Relaxed point defects in Ge2TeSe (R-3m)

Each is one defect in a periodic cell, named by the atoms that it adds and removes. Nearby atoms may have rearranged, and its site needn't be the most stable one. Unless it was free, the lattice is the bulk crystal's, which may come from another functional.

Te in place of one Ge atom (Ge23Se12Te13, charge +2), relaxed in r2SCAN:
48
Lattice="-8.2159 2.3717 -6.6734 -2.054 -8.301 -6.6734 -10.2698 1.1859 6.6734" pbc="T T T"
Se -10.353 -3.503 -10.182
Ge -6.047 -5.954 -8.397
Ge -12.254 -2.302 -8.388
Ge -8.176 -2.264 -8.389
Te -10.175 -5.886 -8.268
Te -16.513 -4.766 -6.759
Te -4.187 -4.788 -6.753
Te -10.361 -1.213 -6.752
Te -6.257 -1.217 -6.756
Te -12.491 -4.743 -6.682
Te -8.236 -4.73 -6.674
Ge -18.362 -3.507 -4.859
Ge -8.11 -7.102 -4.806
Ge -4.014 -7.036 -4.838
Ge -14.329 -3.46 -4.758
Ge -10.208 -3.481 -4.797
Ge -6.038 -3.503 -4.834
Ge -12.236 0.049 -4.796
Ge -8.094 0.026 -4.84
Se -6.265 -5.988 -3.45
Se -4.231 -2.428 -3.45
Se -6.173 1.096 -3.505
Se -14.502 -5.957 -3.436
Se -10.382 -5.977 -3.43
Se -16.545 -2.436 -3.396
Se -12.438 -2.41 -3.415
Se -8.342 -2.416 -3.445
Se -14.473 1.127 -3.425
Se -10.376 1.141 -3.418
Ge -12.229 -4.739 -1.69
Ge -8.133 -4.708 -1.717
Ge -10.21 -1.175 -1.731
Ge -6.066 -1.177 -1.717
Ge -1.985 -1.154 -1.68
Ge -14.309 -1.145 -1.677
Ge -16.374 2.436 -1.681
Ge -12.268 2.398 -1.736
Te -10.341 -3.604 -0.087
Te -6.233 -3.589 -0.085
Te -4.188 -0.054 -0.073
Te -12.385 -0.022 -0.1
Te -0.083 -0.035 -0.075
Te -8.323 -0.154 0.005
Ge -12.195 -2.317 1.806
Ge -14.271 1.257 1.816
Ge -8.09 -2.385 1.907
Ge -10.17 1.234 1.889
Se -10.363 -1.26 3.234

Ge in place of one Se atom (Ge25Se11Te12, charge -2), loosely relaxed in r2SCAN:
48
Lattice="-8.2159 2.3717 -6.6734 -2.054 -8.301 -6.6734 -10.2698 1.1859 6.6734" pbc="T T T"
Se -10.139 -3.645 -10.001
Ge -10.357 -5.883 -8.48
Ge -8.375 -2.373 -8.546
Ge -6.093 -5.761 -8.36
Ge -12.253 -2.173 -8.33
Te -16.391 -4.834 -6.722
Te -12.271 -4.8 -6.679
Te -10.217 -1.287 -6.706
Te -20.451 -4.759 -6.615
Te -8.11 -4.767 -6.622
Te -14.265 -1.226 -6.592
Ge -4.36 -7.093 -5.026
Ge -6.238 -3.487 -5.001
Ge -12.451 0.026 -4.959
Ge -10.465 -3.658 -4.89
Ge -18.476 -3.472 -4.859
Ge -8.296 -6.92 -4.77
Ge -14.4 -3.47 -4.8
Ge -8.153 0.138 -4.85
Se -6.207 -6.067 -3.413
Se -12.374 -2.542 -3.379
Se -6.168 1.012 -3.383
Se -14.232 -6.012 -3.317
Ge -10.206 -5.906 -3.294
Se -16.347 -2.471 -3.304
Se -8.088 -2.464 -3.349
Se -14.24 1.09 -3.329
Se -10.085 1.175 -3.272
Se -3.959 -2.383 -3.247
Ge -12.393 -4.798 -1.945
Ge -8.451 -4.72 -1.914
Ge -6.32 -1.239 -1.874
Ge -12.48 2.383 -1.917
Ge -2.128 -1.147 -1.705
Ge -14.258 -1.041 -1.668
Ge -10.219 -1.005 -1.715
Ge -16.431 2.668 -1.729
Te -14.354 -3.648 -0.041
Te -10.236 -3.612 0.023
Te -12.245 -0.06 -0.016
Te -8.2 -0.112 -0.042
Te -4.112 -0.074 0.004
Te -16.367 -0.049 -0.029
Ge -8.438 -2.359 1.691
Ge -14.575 1.19 1.669
Ge -12.316 -2.215 1.837
Ge -10.087 1.425 1.973
Se -10.326 -1.333 3.269

Ge in place of one Te atom (Ge25Se12Te11, charge -2), loosely relaxed in r2SCAN:
48
Lattice="-8.2159 2.3717 -6.6734 -2.054 -8.301 -6.6734 -10.2698 1.1859 6.6734" pbc="T T T"
Se -10.337 -3.637 -10.134
Ge -10.218 -5.915 -8.389
Ge -6.083 -5.843 -8.407
Ge -8.071 -2.377 -8.409
Ge -12.246 -2.31 -8.388
Te -12.401 -4.767 -6.761
Te -10.337 -1.219 -6.761
Te -16.51 -4.754 -6.734
Te -8.309 -4.791 -6.745
Te -4.181 -4.785 -6.739
Te -6.242 -1.219 -6.745
Ge -3.812 -7.198 -4.979
Ge -18.702 -3.7 -5.018
Ge -8.124 0.254 -4.965
Ge -8.122 -7.08 -4.792
Ge -14.307 -3.491 -4.77
Ge -10.169 -3.511 -4.799
Ge -6.039 -3.49 -4.832
Ge -12.253 0.034 -4.812
Se -6.284 1.173 -3.455
Se -10.376 -5.982 -3.423
Se -6.288 -5.98 -3.432
Se -14.461 -5.942 -3.433
Se -16.501 -2.397 -3.415
Se -12.442 -2.414 -3.412
Se -8.336 -2.416 -3.44
Se -4.192 -2.407 -3.44
Se -14.475 1.113 -3.416
Se -10.367 1.135 -3.434
Ge -8.123 -4.71 -1.78
Ge -14.345 -1.181 -1.739
Ge -10.193 -1.177 -1.706
Ge -6.051 -1.175 -1.722
Ge -12.274 2.407 -1.702
Ge -12.226 -4.915 -1.515
Ge -1.825 -1.073 -1.515
Ge -16.53 2.529 -1.502
Te -10.337 -3.603 -0.059
Te -6.214 -3.584 -0.115
Te -12.392 -0.035 -0.068
Te -8.291 -0.044 -0.089
Te -4.17 -0.036 -0.083
Ge -0.039 -0.025 -0.021
Ge -12.16 -2.316 1.831
Ge -10.142 1.231 1.841
Ge -14.234 1.259 1.83
Ge -8.104 -2.364 1.91
Se -10.323 -1.243 3.232
